Relaxed structures from a DFT study of PtF4 adsorbed on Si-terminated PtSi(011) (axes b < a < c)

They can include metastable forms and reference structures, such as a clean host or a free molecule. Learned potentials proposed many of the starting structures, and made any amorphous part.

A slab (F4Pt49Si48), relaxed in rev-vdW-DF2 with the first 48 atoms held:
101
Lattice="13.2958 0 0 -5.9615 11.8844 0 0 0 22.5" pbc="T T F"
Si 6.135 1.099 6
Si 12.101 1.52 6
Si 1.321 4.07 6
Si 7.286 4.491 6
Si -3.494 7.041 6
Si 2.472 7.462 6
Si 4.988 10.012 6
Si -2.342 10.433 6
Pt 3.877 0.831 6.859
Pt 8.06 2.352 6.859
Pt -0.938 3.802 6.859
Pt 3.245 5.323 6.859
Pt 7.544 6.773 6.859
Pt -1.569 8.294 6.859
Pt 2.729 9.744 6.859
Pt 6.912 11.265 6.859
Pt 10.164 0.376 7.21
Pt 1.167 1.826 7.21
Pt 5.35 3.347 7.21
Pt 9.648 4.797 7.21
Pt 0.535 6.318 7.21
Pt 4.834 7.768 7.21
Pt -4.279 9.289 7.21
Pt 0.019 10.739 7.21
Si 7.906 0.108 8.069
Si 10.422 2.658 8.069
Si 3.091 3.079 8.069
Si 5.607 5.629 8.069
Si -1.723 6.051 8.069
Si 0.793 8.601 8.069
Si 6.758 9.022 8.069
Si -4.021 11.572 8.069
Si 4.608 0.151 9.099
Si 7.124 2.701 9.099
Si -0.206 3.122 9.099
Si 2.31 5.672 9.099
Si 8.275 6.093 9.099
Si -2.505 8.643 9.099
Si 3.461 9.065 9.099
Si 5.977 11.615 9.099
Pt 0.567 0.984 9.958
Pt 4.866 2.433 9.958
Pt 9.049 3.955 9.958
Pt 0.051 5.405 9.958
Pt 4.234 6.926 9.958
Pt 8.533 8.376 9.958
Pt -0.58 9.897 9.958
Pt 3.719 11.347 9.958
Pt -2.691 6.395 10.237
Pt 6.949 0.468 10.272
Pt 11.177 1.964 10.26
Pt 2.137 3.441 10.264
Pt 6.36 4.941 10.267
Pt 1.548 7.905 10.284
Pt 5.808 9.383 10.269
Pt -3.273 10.887 10.253
Si 2.844 1.301 11.127
Si 8.943 1.643 11.123
Si -1.961 4.254 11.103
Si 4.131 4.607 11.127
Si 6.511 7.24 11.128
Si -0.719 7.604 11.05
Si 1.721 10.215 11.114
Si 7.793 10.555 11.121
Si -0.413 1.223 12.297
Si 5.534 1.649 12.291
Si 8.04 4.184 12.294
Si 0.763 4.593 12.274
Si 3.241 7.174 12.284
Si 9.189 7.58 12.28
Si -1.596 10.179 12.268
Si 4.405 10.576 12.282
Pt 10.56 1.001 13.039
Pt 5.721 3.96 13.048
Pt 10.043 5.383 13.012
Pt -3.912 9.901 13.01
Pt 1.554 2.429 13.071
Pt 0.905 6.907 13.071
Pt 5.213 8.379 13.05
Pt 0.401 11.326 13.074
Pt 3.577 0.44 13.213
Pt 7.83 1.886 13.204
Pt -1.22 3.415 13.228
Pt 3.037 4.889 13.219
Pt 7.252 6.365 13.207
Pt -1.768 7.867 13.167
Pt 2.467 9.36 13.215
Pt 6.694 10.818 13.21
Si -0.994 5.698 14.023
Si 0.198 9.083 14.015
Si 1.309 0.149 14.194
Si 3.83 2.73 14.18
Si 9.771 3.135 14.154
Si 4.978 6.131 14.179
Si 7.495 8.657 14.153
Si 2.709 11.65 14.173
F -1.054 5.938 15.709
F -0.196 9.067 15.671
Pt -2.012 7.903 15.96
F 9.664 6.932 16.228
F -2.869 9.591 16.206

A slab (F4Pt49Si48), relaxed in rev-vdW-DF2 with the first 48 atoms held:
101
Lattice="13.2958 0 0 -5.9615 11.8844 0 0 0 22.5" pbc="T T F"
Si 6.135 1.099 6
Si 12.101 1.52 6
Si 1.321 4.07 6
Si 7.286 4.491 6
Si -3.494 7.041 6
Si 2.472 7.462 6
Si 4.988 10.012 6
Si -2.342 10.433 6
Pt 3.877 0.831 6.859
Pt 8.06 2.352 6.859
Pt -0.938 3.802 6.859
Pt 3.245 5.323 6.859
Pt 7.544 6.773 6.859
Pt -1.569 8.294 6.859
Pt 2.729 9.744 6.859
Pt 6.912 11.265 6.859
Pt 10.164 0.376 7.21
Pt 1.167 1.826 7.21
Pt 5.35 3.347 7.21
Pt 9.648 4.797 7.21
Pt 0.535 6.318 7.21
Pt 4.834 7.768 7.21
Pt -4.279 9.289 7.21
Pt 0.019 10.739 7.21
Si 7.906 0.108 8.069
Si 10.422 2.658 8.069
Si 3.091 3.079 8.069
Si 5.607 5.629 8.069
Si -1.723 6.051 8.069
Si 0.793 8.601 8.069
Si 6.758 9.022 8.069
Si -4.021 11.572 8.069
Si 4.608 0.151 9.099
Si 7.124 2.701 9.099
Si -0.206 3.122 9.099
Si 2.31 5.672 9.099
Si 8.275 6.093 9.099
Si -2.505 8.643 9.099
Si 3.461 9.065 9.099
Si 5.977 11.615 9.099
Pt 0.567 0.984 9.958
Pt 4.866 2.433 9.958
Pt 9.049 3.955 9.958
Pt 0.051 5.405 9.958
Pt 4.234 6.926 9.958
Pt 8.533 8.376 9.958
Pt -0.58 9.897 9.958
Pt 3.719 11.347 9.958
Pt 6.956 0.468 10.264
Pt 11.17 1.966 10.258
Pt 2.125 3.439 10.265
Pt 6.364 4.934 10.279
Pt -2.674 6.414 10.273
Pt 1.544 7.914 10.268
Pt 5.799 9.381 10.262
Pt -3.269 10.877 10.279
Si 2.862 1.299 11.066
Si 8.944 1.639 11.128
Si -1.977 4.268 11.126
Si 4.124 4.631 11.089
Si 6.513 7.245 11.125
Si -0.688 7.583 11.124
Si 1.697 10.213 11.123
Si 7.786 10.547 11.097
Si -0.461 1.249 12.281
Si 5.58 1.633 12.262
Si 8.051 4.2 12.3
Si 0.711 4.635 12.283
Si 3.238 7.199 12.284
Si 9.185 7.588 12.291
Si -1.578 10.129 12.282
Si 4.377 10.579 12.288
Pt 1.572 2.428 13.038
Pt 0.907 6.942 13.039
Pt 5.212 8.405 13.042
Pt 10.535 0.994 13.061
Pt 5.711 3.93 13.105
Pt 10.021 5.414 13.061
Pt -3.912 9.886 13.103
Pt 0.395 11.338 13.06
Pt 3.604 0.439 13.165
Pt 7.847 1.907 13.218
Pt -1.245 3.419 13.203
Pt 3.034 4.908 13.164
Pt 7.224 6.358 13.204
Pt -1.806 7.862 13.204
Pt 2.426 9.352 13.207
Pt 6.706 10.826 13.201
Si 1.329 0.161 14.015
Si 3.821 2.726 14.026
Si 9.776 3.158 14.189
Si -0.989 5.718 14.155
Si 4.95 6.148 14.17
Si 7.467 8.641 14.162
Si 0.147 9.08 14.183
Si 2.666 11.633 14.183
F 1.139 0.533 15.664
F 3.602 2.65 15.711
Pt 1.397 2.686 15.906
F -0.519 2.763 16.045
F 1.578 4.582 16.107
